Relaxed point defects in ScSeS (P-1)

Each is one defect in a periodic cell, named by the atoms that it adds and removes. Nearby atoms may have rearranged, and its site needn't be the most stable one. Unless it was free, the lattice is the bulk crystal's, which may come from another functional.

One Sc vacancy (S16Sc15Se16, charge -3), loosely relaxed in r2SCAN:
47
Lattice="-2.1696 7.4585 6.405 -1.1049 8.0243 -6.4182 -9.3009 -2.3014 -6.4316" pbc="T T T"
Se -8.107 5.811 -9.423
Sc -9.991 6.736 -7.627
Sc -6.168 6.705 -7.621
S -9.966 4.158 -6.967
S -6.024 4.129 -6.94
S -9.689 9.299 -6.95
S -5.842 9.307 -6.911
S -8.216 1.649 -5.922
S -8.049 6.747 -5.904
S -4.166 6.742 -5.922
S -11.725 11.847 -5.927
Sc -11.651 9.376 -5.353
Sc -7.974 4.124 -5.346
Sc -4.102 4.158 -5.274
Sc -7.748 9.321 -5.272
Sc -3.799 9.337 -5.297
Se -6.099 -0.063 -3.374
Se -9.854 5.072 -3.428
Se -5.955 5.131 -3.408
Se -2.031 5.067 -3.354
Se -9.656 10.252 -3.383
Se -5.781 10.301 -3.417
Se -2.07 10.319 -3.203
Se -2.987 2.894 -3.07
Se -10.519 8.031 -3.086
Se -2.724 8.017 -3.076
Se -6.38 13.228 -3.074
Se -6.832 2.93 -3.038
Se -6.614 8.078 -3.05
Sc -4.499 9.063 -1.251
Sc -4.824 3.859 -1.168
Sc -0.838 3.766 -1.079
Sc -8.743 3.919 -1.107
Sc -8.509 8.932 -1.129
Sc -4.377 14.226 -1.112
S -8.343 6.423 -0.622
S -0.895 1.271 -0.513
S -4.53 6.432 -0.526
S -4.369 11.613 -0.497
S -6.468 9.039 0.427
S -6.73 3.869 0.495
S -2.835 3.895 0.475
S -2.617 9.059 0.476
Sc -6.537 6.468 1.061
Sc -2.568 6.466 1.113
Se -4.404 7.4 3.004
Se -1.448 5.168 3.377

One Se vacancy (S16Sc16Se15, charge -2), loosely relaxed in r2SCAN:
47
Lattice="-2.1696 7.4585 6.405 -1.1049 8.0243 -6.4182 -9.3009 -2.3014 -6.4316" pbc="T T T"
Se -11.165 8.188 -9.849
Se -8.056 5.884 -9.572
Sc -10.095 6.727 -7.71
Sc -6.098 6.737 -7.584
S -10.001 4.135 -7.001
S -9.72 9.328 -7.001
S -6.127 4.165 -6.862
S -5.831 9.293 -6.825
S -11.669 11.914 -6.053
S -8.221 1.601 -6.045
S -8.083 6.746 -6.023
S -4.174 6.713 -5.868
Sc -8.205 -0.912 -5.306
Sc -7.837 9.322 -5.267
Sc -11.588 9.378 -5.339
Sc -8.176 4.184 -5.226
Sc -3.801 9.302 -5.152
Sc -4.186 4.091 -5.133
Se -6.106 0.113 -3.387
Se -10.003 5.367 -3.406
Se -9.721 10.475 -3.442
Se -10.176 2.738 -3.342
Se -5.768 10.159 -3.29
Se -6.396 3.997 -3.217
Se -10.422 8.097 -3.168
Se -2.586 5.234 -3.122
Se -6.684 7.951 -3.09
Se -2.815 2.669 -3.033
Se -2.718 7.856 -3.013
Se -6.381 13.072 -3.011
Sc -8.607 3.924 -1.344
Sc -4.619 3.839 -1.209
Sc -0.988 3.829 -1.237
Sc -8.471 9.086 -1.246
Sc -4.554 8.927 -1.136
Sc -4.45 14.128 -1.1
S -0.874 1.247 -0.488
S -8.431 6.452 -0.528
S -4.567 6.411 -0.416
S -4.376 11.594 -0.396
S -6.67 3.863 0.403
S -2.773 3.874 0.543
S -6.525 9.032 0.457
S -2.605 9.068 0.481
Sc -6.511 6.405 1.179
Sc -2.48 6.467 1.212
Se -4.461 7.319 3.095

One S vacancy (S15Sc16Se16, charge +2), relaxed in r2SCAN:
47
Lattice="-2.1696 7.4585 6.405 -1.1049 8.0243 -6.4182 -9.3009 -2.3014 -6.4316" pbc="T T T"
Se -11.127 8.035 -9.808
Se -8.078 5.705 -9.412
Sc -6.082 6.724 -7.601
Sc -9.968 6.763 -7.631
S -9.74 9.319 -6.97
S -5.845 9.311 -6.953
S -6.15 4.078 -6.878
S -9.801 3.877 -6.816
S -4.127 6.748 -5.956
S -8.037 6.834 -5.938
S -11.708 11.841 -5.948
Sc -4.097 4.174 -5.352
Sc -11.641 9.276 -5.294
Sc -3.92 9.332 -5.262
Sc -7.765 9.387 -5.331
Sc -8.237 -1.27 -5.153
Sc -7.977 4.476 -5.198
Se -9.626 10.288 -3.458
Se -6.231 -0.049 -3.363
Se -5.953 5.081 -3.373
Se -2.102 5.121 -3.421
Se -9.944 5.188 -3.315
Se -5.82 10.281 -3.301
Se -6.919 2.879 -3.182
Se -6.499 7.964 -3.178
Se -10.698 2.913 -3.082
Se -2.973 2.896 -3.051
Se -2.612 8.061 -3.12
Se -6.443 13.223 -3.087
Se -10.512 8.157 -2.842
Sc -8.2 9.038 -1.418
Sc -1.177 3.809 -1.229
Sc -8.697 3.872 -1.22
Sc -4.484 9.009 -1.174
Sc -4.365 14.182 -1.181
Sc -4.847 3.86 -1.133
S -4.522 6.438 -0.521
S -4.294 11.593 -0.529
S -0.817 1.356 -0.426
S -8.575 6.61 -0.418
S -6.444 9.059 0.423
S -6.783 3.941 0.458
S -2.53 9.012 0.49
S -2.924 3.871 0.553
Sc -2.557 6.44 1.142
Sc -6.487 6.516 1.112
Se -4.441 7.404 3.048

One interstitial Sc atom (S16Sc17Se16, charge +3), loosely relaxed in r2SCAN:
49
Lattice="-2.1696 7.4585 6.405 -1.1049 8.0243 -6.4182 -9.3009 -2.3014 -6.4316" pbc="T T T"
Se -8.024 5.612 -9.516
Sc -6.133 6.599 -7.641
Sc -9.907 6.77 -7.633
S -5.883 9.474 -7.069
S -10.062 4.197 -7.039
S -6.046 4.153 -6.916
S -9.802 9.337 -6.92
S -4.203 6.84 -6.008
S -8.293 1.618 -5.944
S -7.972 6.777 -5.941
S -11.788 11.944 -5.92
Sc -8.136 4.205 -5.483
Sc -3.936 4.359 -5.475
Sc -8.229 -1.02 -5.363
Sc -7.908 9.344 -5.252
Sc -3.832 9.374 -5.348
Sc -11.727 9.322 -5.241
Se -9.824 5.226 -3.467
Se -2.22 2.899 -3.417
Se -2.198 5.329 -3.414
Se -1.844 10.157 -3.414
Se -5.696 10.283 -3.44
Se -9.71 10.376 -3.377
Se -6.507 -0.024 -3.326
Sc -4.625 1.869 -3.202
Se -7.105 3.047 -3.199
Se -10.725 3.04 -3.056
Se -5.289 4.567 -3.106
Se -10.331 8.055 -3.102
Se -2.931 8.055 -3.102
Se -6.376 13.189 -3.125
Se -6.649 8.137 -2.98
Sc -0.826 3.919 -1.244
Sc -8.551 9.055 -1.173
Sc -4.393 14.26 -1.181
Sc -8.801 3.906 -1.125
Sc -4.617 9.071 -1.118
S -0.847 1.322 -0.598
S -4.247 11.631 -0.639
Sc -4.771 4.045 -0.54
S -8.434 6.472 -0.547
S -4.673 6.532 -0.356
S -2.565 9.066 0.394
S -6.906 3.889 0.608
S -2.621 3.942 0.575
S -6.6 9.135 0.631
Sc -2.585 6.581 1.149
Sc -6.64 6.423 1.235
Se -4.603 7.493 3.084

One interstitial Sc atom (S16Sc17Se16, charge +2, atomic moments summing to 0.7 μB), loosely relaxed in r2SCAN:
49
Lattice="-2.1696 7.4585 6.405 -1.1049 8.0243 -6.4182 -9.3009 -2.3014 -6.4316" pbc="T T T"
Se -8.032 5.622 -9.547
Sc -9.963 6.784 -7.693
Sc -6.115 6.588 -7.642
S -5.866 9.464 -7.056
S -10.07 4.2 -7.032
S -6.037 4.147 -6.89
S -9.812 9.344 -6.896
S -8.287 1.631 -5.992
S -7.994 6.782 -5.987
S -4.198 6.841 -5.984
S -11.819 11.948 -5.944
Sc -8.142 4.22 -5.486
Sc -3.898 4.342 -5.452
Sc -8.278 -0.994 -5.319
Sc -3.798 9.388 -5.293
Sc -11.754 9.328 -5.233
Sc -7.897 9.328 -5.229
Se -2.225 2.806 -3.412
Se -9.814 5.266 -3.45
Se -2.216 5.378 -3.415
Se -5.796 10.218 -3.448
Se -9.713 10.372 -3.362
Se -1.911 10.371 -3.419
Se -6.521 -0.006 -3.3
Sc -4.611 1.841 -3.201
Se -7.114 3.069 -3.199
Se -10.688 3.043 -3.079
Se -5.247 4.549 -3.116
Se -10.335 8.036 -3.121
Se -2.732 8.075 -3.09
Se -6.374 13.134 -3.099
Se -6.624 8.002 -2.965
Sc -0.85 3.925 -1.287
Sc -8.527 9.037 -1.185
Sc -4.609 9.038 -1.167
Sc -4.438 14.26 -1.218
Sc -8.806 3.914 -1.108
S -4.25 11.619 -0.659
S -0.861 1.327 -0.585
Sc -4.771 4.031 -0.552
S -8.456 6.467 -0.48
S -4.669 6.52 -0.353
S -2.578 9.07 0.382
S -6.897 3.883 0.612
S -2.626 3.954 0.56
S -6.586 9.121 0.614
Sc -2.592 6.583 1.156
Sc -6.609 6.417 1.276
Se -4.593 7.57 3.07

One interstitial Se atom (S16Sc16Se17, charge +2), loosely relaxed in r2SCAN:
49
Lattice="-2.1696 7.4585 6.405 -1.1049 8.0243 -6.4182 -9.3009 -2.3014 -6.4316" pbc="T T T"
Se -8.086 5.796 -9.448
Sc -10.01 6.668 -7.52
Sc -6.035 6.69 -7.476
S -9.89 4.151 -6.962
S -9.71 9.275 -6.997
S -6.078 4.131 -6.897
S -5.845 9.317 -6.944
S -11.69 11.698 -5.996
S -8.353 1.831 -5.871
S -8.026 6.821 -5.899
S -4.122 6.754 -5.847
Sc -8.136 -1.473 -5.431
Sc -4.108 4.155 -5.273
Sc -11.648 9.21 -5.302
Sc -7.754 9.386 -5.298
Sc -3.957 9.356 -5.265
Sc -7.959 4.389 -5.222
Se -8.409 0.687 -3.942
Se -5.809 -0.173 -3.354
Se -1.99 5.121 -3.397
Se -9.887 5.213 -3.358
Se -5.869 5.217 -3.374
Se -9.634 10.251 -3.377
Se -5.865 10.37 -3.371
Se -2.503 10.568 -3.152
Se -2.903 2.917 -3.059
Se -6.759 3.029 -3.103
Se -6.552 8.082 -3.058
Se -2.556 8.142 -3.13
Se -10.495 8.031 -3.02
Se -6.34 13.219 -3.024
Sc -8.628 3.835 -1.245
Sc -1.002 3.831 -1.196
Sc -4.77 3.873 -1.168
Sc -8.419 9.012 -1.211
Sc -4.627 9.012 -1.173
Sc -4.449 14.173 -1.144
S -4.464 6.45 -0.58
S -8.423 6.444 -0.527
S -4.362 11.579 -0.488
S -0.851 1.277 -0.427
S -6.715 3.902 0.457
S -2.835 3.912 0.489
S -6.516 9.029 0.476
S -2.64 9.024 0.482
Sc -6.353 6.425 1.051
Sc -2.552 6.491 1.11
Se -4.427 7.432 3.011
Se -1.495 5.314 3.384

One interstitial Se atom (S16Sc16Se17, charge +4), relaxed in r2SCAN:
49
Lattice="-2.1696 7.4585 6.405 -1.1049 8.0243 -6.4182 -9.3009 -2.3014 -6.4316" pbc="T T T"
Se -8.167 5.726 -9.325
Sc -10.008 6.62 -7.39
Sc -6.13 6.714 -7.307
S -9.818 9.22 -7.073
S -9.837 4.099 -6.97
S -5.896 9.299 -7.018
S -6.076 4.144 -6.89
S -4.11 6.732 -5.863
S -11.567 11.7 -5.905
S -8.338 1.803 -5.801
S -8.074 6.827 -5.747
Sc -7.889 9.406 -5.481
Sc -8.063 -1.451 -5.395
Sc -3.981 9.296 -5.371
Sc -4.139 4.146 -5.219
Sc -7.953 4.356 -5.188
Sc -11.671 9.2 -5.211
Se -8.327 0.685 -3.876
Se -5.843 -0.337 -3.473
Se -9.973 5.166 -3.392
Se -5.871 5.277 -3.376
Se -9.601 10.25 -3.425
Se -1.99 5.107 -3.331
Se -2.701 10.467 -3.273
Se -5.464 10.7 -3.331
Se -6.381 8.521 -3.188
Se -6.929 13.466 -3.239
Se -2.848 2.875 -3.067
Se -6.732 3.063 -3.137
Se -10.417 8.034 -2.993
Se -2.606 8.105 -3.023
Sc -8.66 3.818 -1.314
Sc -0.965 3.791 -1.188
Sc -4.723 3.881 -1.247
Sc -8.452 9.069 -1.187
Sc -4.514 9.055 -1.077
Sc -4.28 14.152 -0.977
S -8.509 6.461 -0.705
S -4.412 6.461 -0.616
S -0.79 1.248 -0.383
S -4.356 11.606 -0.38
S -6.719 3.883 0.366
S -2.834 3.899 0.428
S -6.522 9.005 0.489
S -2.627 8.988 0.604
Sc -6.472 6.437 0.693
Sc -2.514 6.42 1.103
Se -4.31 7.22 3.165
Se -1.449 5.234 3.435

One interstitial Se atom (S16Sc16Se17, charge -2), loosely relaxed in r2SCAN:
49
Lattice="-2.1696 7.4585 6.405 -1.1049 8.0243 -6.4182 -9.3009 -2.3014 -6.4316" pbc="T T T"
Se -7.99 5.548 -9.585
Sc -9.919 6.7 -7.737
Sc -6.107 6.672 -7.65
S -9.92 4.136 -6.984
S -6.112 4.131 -6.943
S -5.944 9.342 -6.792
S -9.803 9.374 -6.848
S -8.215 1.598 -6.028
S -4.128 6.74 -6.031
S -8.037 6.773 -6.005
S -11.774 11.911 -5.958
Sc -4.117 4.148 -5.366
Sc -8.261 -1.021 -5.299
Sc -8.032 4.251 -5.283
Sc -11.646 9.294 -5.227
Sc -7.863 9.387 -5.207
Sc -3.933 9.358 -5.247
Se -5.931 5.243 -3.434
Se -10 5.297 -3.382
Se -5.879 10.391 -3.372
Se -5.015 0.315 -3.324
Se -2.088 4.998 -3.341
Se -2.253 10.441 -3.265
Se -9.823 10.507 -3.346
Se -3.137 2.821 -3.177
Se -10.372 7.867 -3.171
Se -2.635 7.947 -3.18
Se -6.56 8.039 -3.178
Se -6.193 13.109 -3.155
Se -7.406 0.329 -3.135
Se -10.593 2.796 -3.126
Se -6.937 3.022 -3.104
Sc -4.434 9.075 -1.361
Sc -8.505 9.033 -1.325
Sc -4.349 14.12 -1.252
Sc -0.794 3.807 -1.231
Sc -8.785 3.911 -1.206
Sc -4.798 3.876 -1.211
S -4.438 6.429 -0.597
S -0.919 1.27 -0.517
S -8.482 6.465 -0.494
S -4.299 11.605 -0.497
S -6.432 9.063 0.196
S -6.738 3.924 0.406
S -2.772 3.878 0.377
S -2.56 9.041 0.381
Sc -6.374 6.424 0.97
Sc -2.487 6.452 1.101
Se -4.317 7.371 2.929

One interstitial Se atom (S16Sc16Se17, charge -4), loosely relaxed in r2SCAN:
49
Lattice="-2.1696 7.4585 6.405 -1.1049 8.0243 -6.4182 -9.3009 -2.3014 -6.4316" pbc="T T T"
Se -8.073 5.794 -9.606
Sc -10.001 6.663 -7.783
Sc -6.132 6.732 -7.66
S -10.028 4.092 -6.958
S -6.134 4.116 -6.917
S -9.784 9.299 -6.928
S -5.961 9.264 -6.685
S -8.191 1.547 -6.077
S -8.066 6.699 -6.068
S -4.209 6.665 -5.956
S -11.866 11.872 -5.891
Sc -8.117 4.2 -5.311
Sc -11.665 9.241 -5.258
Sc -8.345 -0.987 -5.245
Sc -4.186 4.06 -5.234
Sc -7.926 9.306 -5.132
Sc -4.049 9.192 -5.038
Se -9.6 7.999 -3.503
Se -6.202 5.122 -3.352
Se -10.067 5.222 -3.41
Se -5.76 0.331 -3.312
Se -1.938 10.367 -3.344
Se -10.044 10.476 -3.303
Se -4.227 2.312 -3.161
Se -6.221 7.877 -3.225
Se -6.025 10.403 -3.238
Se -7.354 3.005 -3.058
Se -2.725 5.168 -3.07
Se -2.612 7.748 -3.119
Se -6.4 13.18 -3.093
Sc -8.381 9.071 -1.376
Sc -4.51 8.98 -1.324
Sc -4.846 3.892 -1.156
Sc -4.465 14.142 -1.189
Sc -8.874 3.93 -1.116
Sc -0.997 3.863 -1.083
S -8.539 6.452 -0.486
S -4.369 11.561 -0.46
S -4.622 6.421 -0.424
S -1.023 1.237 -0.343
S -6.449 8.993 0.24
S -2.539 8.977 0.289
S -2.9 3.834 0.537
S -6.819 3.886 0.467
Sc -6.568 6.415 1.178
Sc -2.612 6.435 1.17
Se -4.227 7.54 3.058
Se -3.492 10.063 3.068
Se -1.443 5.184 3.378

One interstitial Se atom (S16Sc16Se17, charge +1, atomic moments summing to 0.7 μB), relaxed in r2SCAN:
49
Lattice="-2.1696 7.4585 6.405 -1.1049 8.0243 -6.4182 -9.3009 -2.3014 -6.4316" pbc="T T T"
Se -7.94 5.683 -9.499
Sc -9.946 6.658 -7.585
Sc -6.061 6.677 -7.561
S -9.912 4.128 -6.96
S -5.885 9.307 -6.989
S -6.026 4.129 -6.933
S -9.753 9.314 -6.896
S -8.185 1.598 -6.005
S -8.013 6.759 -5.941
S -4.172 6.76 -5.87
S -11.677 11.878 -5.943
Sc -8.008 -1.148 -5.396
Sc -7.955 4.219 -5.32
Sc -4.108 4.153 -5.259
Sc -11.685 9.299 -5.265
Sc -3.985 9.342 -5.325
Sc -7.763 9.359 -5.285
Se -5.901 -0.155 -3.465
Se -8.617 0.505 -3.379
Se -9.838 5.191 -3.419
Se -5.885 5.154 -3.374
Se -9.654 10.278 -3.381
Se -5.883 10.361 -3.397
Se -2.002 5.145 -3.346
Se -2.885 2.923 -3.073
Se -6.85 2.98 -3.125
Se -10.481 8.019 -3.09
Se -6.566 8.075 -3.099
Se -2.72 8.126 -3.086
Se -2.729 10.558 -3.129
Se -6.308 13.245 -3.049
Sc -0.896 3.83 -1.159
Sc -8.658 3.874 -1.2
Sc -4.757 3.865 -1.182
Sc -8.409 9.018 -1.231
Sc -4.573 9.033 -1.166
Sc -4.429 14.229 -1.085
S -8.319 6.424 -0.612
S -4.454 6.453 -0.574
S -0.84 1.289 -0.395
S -4.367 11.638 -0.449
S -6.686 3.891 0.449
S -2.821 3.912 0.465
S -6.487 9.036 0.463
S -2.593 9.057 0.454
Sc -6.329 6.438 1.05
Sc -2.551 6.516 1.114
Se -4.414 7.468 3.017
Se -1.528 5.353 3.42

One interstitial S atom (S17Sc16Se16, charge +2), loosely relaxed in r2SCAN:
49
Lattice="-2.1696 7.4585 6.405 -1.1049 8.0243 -6.4182 -9.3009 -2.3014 -6.4316" pbc="T T T"
Se -8.025 5.762 -9.522
Sc -6.056 7.005 -7.688
Sc -9.925 6.703 -7.607
S -5.873 9.414 -6.966
S -9.992 4.14 -6.917
S -9.74 9.275 -6.944
S -5.999 3.831 -6.84
S -7.919 6.674 -6.039
S -4.191 6.902 -5.96
S -8.304 1.557 -5.906
S -11.804 11.891 -5.876
S -5.249 2.549 -5.353
Sc -11.661 9.312 -5.337
Sc -7.79 9.281 -5.294
Sc -3.931 9.427 -5.262
Sc -8.317 -1.001 -5.204
Sc -8.135 4.146 -5.221
Sc -3.884 4.613 -5.08
Se -6.234 0.036 -3.407
Se -9.954 5.159 -3.368
Se -6.088 5.167 -3.372
Se -9.643 10.233 -3.396
Se -5.81 10.262 -3.366
Se -1.958 5.151 -3.33
Se -1.986 10.339 -3.265
Se -6.625 8.005 -3.181
Se -2.602 8.001 -3.176
Se -10.573 8.043 -3.051
Se -2.942 2.978 -3.011
Se -6.439 13.188 -3.008
Se -7.006 2.987 -2.925
Sc -4.266 9.145 -1.395
Sc -8.596 8.765 -1.267
Sc -4.869 3.939 -1.158
Sc -4.384 14.219 -1.173
Sc -8.8 3.858 -1.087
Sc -0.947 3.853 -1.056
S -0.905 1.299 -0.475
S -4.63 6.502 -0.505
S -4.392 11.62 -0.478
S -8.573 6.353 -0.447
S -6.24 8.578 0.119
S -6.77 3.826 0.514
S -2.915 3.956 0.519
S -2.566 9.061 0.454
Sc -6.596 6.247 1.228
Sc -2.641 6.505 1.153
Se -4.544 7.42 3.086
Se -1.464 5.216 3.367

One interstitial S atom (S17Sc16Se16, charge +4), loosely relaxed in r2SCAN:
49
Lattice="-2.1696 7.4585 6.405 -1.1049 8.0243 -6.4182 -9.3009 -2.3014 -6.4316" pbc="T T T"
Se -8.179 5.757 -9.347
Sc -10.003 6.647 -7.41
Sc -6.133 6.728 -7.266
S -9.809 9.231 -7.066
S -9.819 4.092 -6.966
S -5.884 9.3 -6.993
S -6.097 4.147 -6.872
S -11.581 11.694 -5.913
S -4.104 6.724 -5.846
S -8.389 1.794 -5.726
S -8.088 6.828 -5.73
Sc -7.889 9.408 -5.471
Sc -8.121 -1.451 -5.402
Sc -3.968 9.298 -5.342
Sc -4.141 4.141 -5.217
Sc -7.967 4.351 -5.158
Sc -11.672 9.199 -5.217
S -8.314 0.643 -4.008
Se -5.789 -0.346 -3.44
Se -9.985 5.159 -3.38
Se -5.909 5.232 -3.354
Se -9.593 10.256 -3.425
Se -1.996 5.111 -3.334
Se -2.552 10.498 -3.306
Se -5.406 10.682 -3.33
Se -6.371 8.525 -3.182
Se -6.95 13.491 -3.233
Se -2.854 2.879 -3.069
Se -6.749 3.007 -3.123
Se -2.539 8.12 -3.063
Se -10.421 8.05 -2.979
Sc -8.661 3.812 -1.31
Sc -0.978 3.797 -1.189
Sc -4.732 3.871 -1.241
Sc -8.466 9.083 -1.173
Sc -4.519 9.054 -1.09
Sc -4.289 14.143 -0.99
S -8.536 6.477 -0.679
S -4.413 6.466 -0.638
S -0.815 1.245 -0.415
S -4.358 11.598 -0.385
S -6.722 3.89 0.371
S -2.842 3.904 0.43
S -6.518 9.01 0.481
S -2.621 8.988 0.587
Sc -6.475 6.444 0.678
Sc -2.513 6.42 1.085
Se -4.314 7.228 3.153
Se -1.458 5.221 3.427

One interstitial S atom (S17Sc16Se16, charge -2), loosely relaxed in r2SCAN:
49
Lattice="-2.1696 7.4585 6.405 -1.1049 8.0243 -6.4182 -9.3009 -2.3014 -6.4316" pbc="T T T"
Se -8.182 5.881 -9.551
Sc -10.015 6.799 -7.656
Sc -6.063 6.674 -7.462
S -9.933 4.164 -6.966
S -9.792 9.333 -6.853
S -6.075 4.138 -6.757
S -5.913 9.291 -6.748
S -8.237 1.603 -6.001
S -11.738 11.942 -6.036
S -4.094 6.747 -5.9
S -8.077 6.753 -5.948
Sc -8.366 -0.964 -5.276
Sc -11.759 9.383 -5.266
Sc -8.075 4.205 -5.186
Sc -3.983 4.163 -5.245
Sc -7.845 9.308 -5.158
Sc -3.912 9.373 -5.192
Se -2.108 2.536 -3.406
Se -10.097 5.249 -3.392
Se -2.161 5.306 -3.37
Se -1.954 10.493 -3.362
Se -5.889 -0.078 -3.254
Se -9.699 10.378 -3.316
Se -5.954 10.431 -3.295
S -4.376 2.644 -3.217
Se -10.686 2.873 -3.158
Se -2.518 7.983 -3.199
Se -6.524 5.233 -3.104
Se -6.548 7.909 -3.093
Se -10.386 8.046 -3.146
Se -7.092 2.773 -3.028
Se -6.4 13.031 -3.048
Sc -4.553 9.007 -1.353
Sc -4.401 14.165 -1.259
Sc -0.886 3.896 -1.242
Sc -8.678 4.001 -1.249
Sc -8.405 9.024 -1.211
Sc -4.943 3.896 -1.105
S -4.53 6.422 -0.576
S -4.322 11.605 -0.562
S -0.951 1.287 -0.493
S -8.506 6.512 -0.392
S -6.384 9.019 0.314
S -2.618 9.036 0.335
S -2.834 3.886 0.378
S -6.818 3.923 0.525
Sc -6.392 6.46 1.138
Sc -2.555 6.475 1.075
Se -4.403 7.454 2.961

One interstitial S atom (S17Sc16Se16, charge -4), loosely relaxed in r2SCAN:
49
Lattice="-2.1696 7.4585 6.405 -1.1049 8.0243 -6.4182 -9.3009 -2.3014 -6.4316" pbc="T T T"
Se -8.093 5.8 -9.431
Sc -6.068 6.759 -7.714
Sc -9.942 6.685 -7.617
S -6.056 4.225 -7.03
S -9.951 4.102 -6.886
S -9.74 9.326 -6.855
S -5.906 9.288 -6.876
S -8.518 1.502 -6.055
S -7.976 6.709 -5.981
S -4.181 6.687 -5.977
S -11.851 11.919 -5.874
Sc -4.104 3.944 -5.293
Sc -7.881 3.951 -5.224
Sc -7.771 9.247 -5.182
Sc -3.947 9.251 -5.177
Sc -11.702 9.351 -5.249
Sc -8.386 -0.978 -5.074
S -5.975 2.269 -4.94
Se -6.22 0.141 -3.634
Se -2.219 5.237 -3.399
Se -9.965 5.252 -3.359
Se -5.86 10.333 -3.385
Se -6.043 5.058 -3.32
Se -2.359 7.787 -3.27
Se -9.633 10.258 -3.324
Se -6.367 7.905 -3.214
Se -2.096 10.452 -3.213
Se -2.906 2.66 -3.074
Se -10.687 2.918 -3.059
Se -10.499 8.015 -3.133
Se -6.298 13.071 -3.114
Se -7.144 3.034 -2.541
Sc -4.183 9.055 -1.548
Sc -1.104 3.806 -1.282
Sc -4.471 14.166 -1.238
Sc -4.859 3.826 -1.12
Sc -8.379 9.075 -0.967
Sc -8.826 4.107 -0.943
S -0.953 1.237 -0.453
S -4.434 6.357 -0.548
S -4.281 11.612 -0.54
S -8.5 6.523 -0.397
S -5.999 8.953 0.047
S -2.561 9.029 0.424
S -2.863 3.832 0.515
S -6.747 3.945 0.61
Sc -6.358 6.483 1.129
Sc -2.545 6.464 1.185
Se -4.69 7.581 3.11

Sc in place of one Se atom (S16Sc17Se15, charge +1), loosely relaxed in r2SCAN:
48
Lattice="-2.1696 7.4585 6.405 -1.1049 8.0243 -6.4182 -9.3009 -2.3014 -6.4316" pbc="T T T"
Se -7.875 5.652 -9.581
Sc -9.983 6.616 -7.679
Sc -6.086 6.716 -7.607
S -9.596 9.42 -7.095
S -9.951 4.123 -6.967
S -5.835 9.335 -6.855
S -6.104 4.217 -6.808
S -8.054 6.861 -5.983
S -11.666 11.917 -5.997
S -4.096 6.735 -5.943
S -8.188 1.635 -5.8
Sc -3.962 4.146 -5.366
Sc -8.154 4.456 -5.252
Sc -11.538 9.388 -5.295
Sc -8.168 -1.09 -5.218
Sc -3.832 9.297 -5.25
Sc -7.764 9.468 -5.229
Se -5.942 0.213 -3.36
Se -2.082 5.094 -3.41
Se -5.711 10.222 -3.356
Se -9.786 10.57 -3.381
Se -10.087 5.508 -3.342
Se -2.023 10.365 -3.304
Sc -7.997 1.652 -3.224
Se -10.381 2.89 -3.19
Se -6.626 3.969 -3.076
Se -2.511 7.918 -3.135
Se -10.418 8.018 -3.084
Se -6.697 8.056 -3.085
Se -6.309 13.223 -3.073
Se -2.983 2.9 -2.989
Sc -0.892 3.81 -1.169
Sc -8.666 4.186 -1.228
Sc -4.473 9.004 -1.227
Sc -8.49 9.165 -1.231
Sc -4.339 14.193 -1.199
Sc -4.716 3.858 -0.998
S -4.518 6.442 -0.553
S -0.812 1.288 -0.455
S -8.442 6.593 -0.46
S -4.226 11.63 -0.548
S -6.424 9.112 0.363
S -2.541 9.104 0.424
S -6.717 3.972 0.505
S -2.739 3.906 0.558
Sc -6.427 6.513 1.142
Sc -2.523 6.542 1.167
Se -4.4 7.435 3.031

Sc in place of one Se atom (S16Sc17Se15, charge +3), loosely relaxed in r2SCAN:
48
Lattice="-2.1696 7.4585 6.405 -1.1049 8.0243 -6.4182 -9.3009 -2.3014 -6.4316" pbc="T T T"
Se -8.124 5.979 -9.54
Sc -10.015 6.663 -7.577
Sc -6.012 6.733 -7.498
S -9.599 9.373 -7.112
S -9.919 4.143 -6.985
S -6.047 4.208 -6.868
S -5.795 9.342 -6.917
S -11.669 11.916 -6.008
S -4.082 6.741 -5.861
S -8.027 6.844 -5.927
S -8.183 1.632 -5.774
Sc -8.307 -1.073 -5.366
Sc -3.945 4.168 -5.363
Sc -11.594 9.367 -5.361
Sc -8.057 4.403 -5.329
Sc -3.872 9.311 -5.256
Sc -7.698 9.391 -5.258
Se -9.61 10.325 -3.481
Se -1.998 5.198 -3.434
Se -9.92 5.338 -3.414
Se -5.761 10.222 -3.379
Se -2.023 10.335 -3.406
Se -5.866 0.049 -3.329
Sc -8.003 1.605 -3.197
Se -10.502 3.002 -3.115
Se -6.616 3.814 -3.074
Se -2.525 7.976 -3.089
Se -2.968 3.056 -2.982
Se -6.627 8.01 -3.029
Se -10.538 8.165 -3.025
Se -6.344 13.267 -3.038
Sc -8.619 4.176 -1.166
Sc -4.538 9.004 -1.231
Sc -8.385 9.129 -1.169
Sc -4.375 14.193 -1.186
Sc -0.949 3.88 -1.118
Sc -4.729 3.858 -0.966
S -0.903 1.306 -0.552
S -4.502 6.431 -0.627
S -4.255 11.625 -0.59
S -8.44 6.586 -0.455
S -6.411 9.102 0.453
S -2.607 9.104 0.467
S -2.779 3.925 0.608
S -6.723 3.951 0.558
Sc -6.356 6.502 1.076
Sc -2.552 6.526 1.103
Se -4.38 7.439 2.977
